Relaxed surfaces of SeCa2Te (P63/mmc)

Miller indices refer to the conventional cell with roughly a = 4.3 Å, c = 14.4 Å. A slab's termination, or an adsorbate's site, needn't be the most stable one. Unless it was free, the lattice is the bulk crystal's, which may come from another functional.

A (10-10) slab (12 Ca, 6 Se and 6 Te atoms), relaxed in r2SCAN+rVV10 with the first 8 atoms held:
24
Lattice="4.3077 0 0 0 14.373 0 0 0 27.4554" pbc="T T F"
Te 2.154 3.593 12.484
Ca 2.154 8.845 12.484
Ca 2.154 12.714 12.484
Se 0 0 13.728
Se 0 7.186 13.728
Ca 2.154 1.659 14.971
Ca 2.154 5.528 14.971
Te 2.154 10.78 14.971
Te 2.154 10.78 7.555
Ca 0 8.95 8.824
Ca 0 12.609 8.824
Se 2.154 0.014 10.056
Se 2.154 7.173 10.056
Ca 0 1.52 11.305
Ca 0 5.666 11.305
Te 0 10.78 11.36
Te 0 3.593 16.095
Ca 0 8.707 16.15
Ca 0 12.853 16.15
Se 2.154 7.2 17.399
Se 2.154 14.359 17.399
Ca 0 1.764 18.631
Ca 0 5.423 18.631
Te 2.154 3.593 19.901

A (11-28) slab (32 Ca, 16 Se and 16 Te atoms), relaxed in r2SCAN+rVV10:
64
Lattice="7.4612 0 0 0 22.4386 0 0 0 24.8891" pbc="T T F"
Te 1.494 4.073 7.445
Te 5.967 15.292 7.445
Se 3.694 9.6 7.633
Se 3.767 20.82 7.633
Ca 2.724 1.116 7.679
Ca 4.737 12.335 7.679
Ca 2.5 6.95 7.888
Ca 4.961 18.169 7.888
Te 5.127 2.339 8.949
Te 2.334 13.559 8.949
Ca 6.506 5.102 9.124
Se 0.105 7.862 9.064
Ca 1.381 10.533 9.051
Ca 0.956 16.321 9.124
Se 7.356 19.081 9.064
Ca 6.081 21.752 9.051
Ca 5.063 8.974 10.159
Ca 2.398 20.193 10.159
Te 1.194 0.674 10.293
Se 3.887 6.246 10.331
Te 6.268 11.893 10.293
Se 3.574 17.465 10.331
Ca 2.562 3.583 10.397
Ca 4.899 14.802 10.397
Ca 1.341 7.301 11.69
Ca 6.12 18.52 11.69
Se 0.069 4.573 11.79
Te 2.579 10.196 11.831
Se 7.392 15.792 11.79
Te 4.882 21.415 11.831
Ca 6.156 1.883 11.876
Ca 1.306 13.103 11.876
Ca 5.036 5.669 13.013
Ca 2.425 16.888 13.013
Se 3.662 2.98 13.099
Te 6.309 8.576 13.058
Se 3.8 14.199 13.099
Te 1.152 19.795 13.058
Ca 2.39 0.252 13.199
Ca 5.071 11.471 13.199
Ca 1.169 3.97 14.492
Ca 6.293 15.189 14.492
Se 7.305 1.307 14.558
Te 2.537 6.878 14.596
Se 0.156 12.526 14.558
Te 4.924 18.098 14.596
Ca 1.332 9.798 14.731
Ca 6.129 21.018 14.731
Ca 4.686 2.451 15.765
Ca 5.111 8.239 15.838
Se 3.836 10.91 15.825
Ca 2.775 13.67 15.765
Ca 2.35 19.458 15.838
Se 3.626 22.129 15.825
Te 6.065 5.213 15.94
Te 1.396 16.432 15.94
Ca 1.231 0.603 17.001
Ca 6.231 11.822 17.001
Ca 1.006 6.436 17.21
Ca 6.455 17.656 17.21
Se 7.425 9.172 17.256
Se 0.036 20.391 17.256
Te 2.237 3.48 17.444
Te 5.224 14.699 17.444

A (21-30) slab (32 Ca, 16 Se and 16 Te atoms), relaxed in r2SCAN+rVV10:
64
Lattice="11.3972 0 0 0 14.373 0 0 0 26.7703" pbc="T T F"
Te 2.736 10.78 7.394
Ca 4.906 8.777 8.281
Ca 4.906 12.783 8.281
Se 7.247 0.041 8.584
Se 7.247 7.146 8.584
Te 9.942 10.78 8.81
Te 0.514 3.593 9.038
Ca 9.566 1.602 9.124
Ca 9.566 5.585 9.124
Ca 0.988 9.001 9.429
Ca 0.988 12.558 9.429
Se 3.26 7.239 9.974
Se 3.26 14.321 9.974
Te 5.775 10.78 10.433
Ca 5.681 1.469 10.478
Ca 5.681 5.717 10.478
Ca 8.261 8.913 10.704
Ca 8.261 12.646 10.704
Te 7.953 3.593 10.768
Se 10.613 7.22 11.234
Se 10.613 14.339 11.234
Ca 1.545 1.718 11.534
Ca 1.545 5.468 11.534
Te 1.699 10.78 11.863
Te 4.007 3.593 12.043
Ca 4.106 8.834 12.311
Ca 4.106 12.726 12.311
Se 6.575 7.266 12.762
Se 6.575 14.293 12.762
Ca 8.949 1.624 13.154
Ca 8.949 5.562 13.154
Te 9.001 10.78 13.225
Te 11.351 3.593 13.546
Ca 0.006 8.811 13.616
Ca 0.006 12.749 13.616
Se 2.38 0.08 14.008
Se 2.38 7.107 14.008
Ca 4.849 1.647 14.46
Ca 4.849 5.539 14.46
Te 4.948 10.78 14.727
Te 7.256 3.593 14.907
Ca 7.41 8.905 15.236
Ca 7.41 12.655 15.236
Se 9.739 0.033 15.537
Se 9.739 7.153 15.537
Te 1.002 10.78 16.003
Ca 0.694 1.727 16.066
Ca 0.694 5.46 16.066
Te 3.18 3.593 16.338
Ca 3.274 8.656 16.293
Ca 3.274 12.904 16.293
Se 5.695 0.052 16.796
Se 5.695 7.134 16.796
Ca 7.966 1.815 17.341
Ca 7.966 5.372 17.341
Ca 10.786 8.788 17.647
Ca 10.786 12.771 17.647
Te 8.441 10.78 17.732
Te 10.41 3.593 17.961
Se 1.708 7.227 18.187
Se 1.708 14.332 18.187
Ca 4.049 1.59 18.49
Ca 4.049 5.596 18.49
Te 6.219 3.593 19.377

A (10-13) slab (32 Ca, 16 Se and 16 Te atoms), relaxed in r2SCAN+rVV10 with the first 20 atoms held:
64
Lattice="8.6155 0 0 2.1539 18.2165 0 0 0 26.794" pbc="T T F"
Ca 4.308 9.593 11.511
Ca 8.615 9.593 11.511
Se 4.308 6.756 12.454
Se 8.615 6.756 12.454
Ca 4.308 3.919 13.397
Ca 8.615 3.919 13.397
Te 2.154 10.355 13.68
Te 6.462 10.355 13.68
Ca 4.308 12.646 13.888
Ca 8.615 12.646 13.888
Se 2.154 14.719 13.926
Se 6.462 14.719 13.926
Ca 4.308 16.792 13.964
Ca 8.615 16.792 13.964
Te 4.308 0.865 14.171
Te 8.615 0.865 14.171
Ca 2.154 7.301 14.454
Ca 6.462 7.301 14.454
Se 2.154 4.464 15.397
Se 6.462 4.464 15.397
Te 2.154 14.868 7.745
Te 6.464 14.875 7.748
Ca 8.616 8.188 7.884
Se 4.308 0.927 8.087
Se 8.616 0.988 8.074
Te 4.307 5.333 8.13
Ca 4.299 17.081 8.074
Ca 8.627 17.084 8.074
Ca 2.226 3.002 8.186
Ca 6.39 3.003 8.187
Te 8.615 5.304 8.163
Ca 2.161 12.049 8.81
Ca 6.454 12.053 8.807
Se 2.097 9.182 9.426
Se 6.521 9.184 9.425
Ca 2.243 6.16 10.336
Ca 6.372 6.161 10.335
Te 4.309 12.67 10.796
Te 8.615 12.69 10.793
Ca 2.151 15.04 10.912
Ca 6.466 15.044 10.91
Ca 4.308 0.861 11.045
Ca 8.616 0.873 11.016
Se 4.303 17.01 11.027
Se 8.621 17.017 11.027
Te 2.149 3.161 11.268
Te 6.467 3.162 11.268
Ca 2.033 1.627 16.496
Ca 6.586 1.627 16.497
Te 4.308 7.99 16.8
Te 8.616 8.042 16.775
Ca 2.157 10.343 16.752
Ca 6.458 10.342 16.754
Se 4.307 12.379 16.847
Se 8.617 12.38 16.845
Ca 2.153 14.43 16.841
Ca 6.463 14.427 16.784
Ca 4.307 4.918 17.202
Ca 8.615 4.977 17.226
Te 4.282 16.62 17.279
Te 8.641 16.622 17.277
Se 4.31 2.322 18.231
Se 8.618 2.479 18.258
Ca 6.461 17.903 18.828
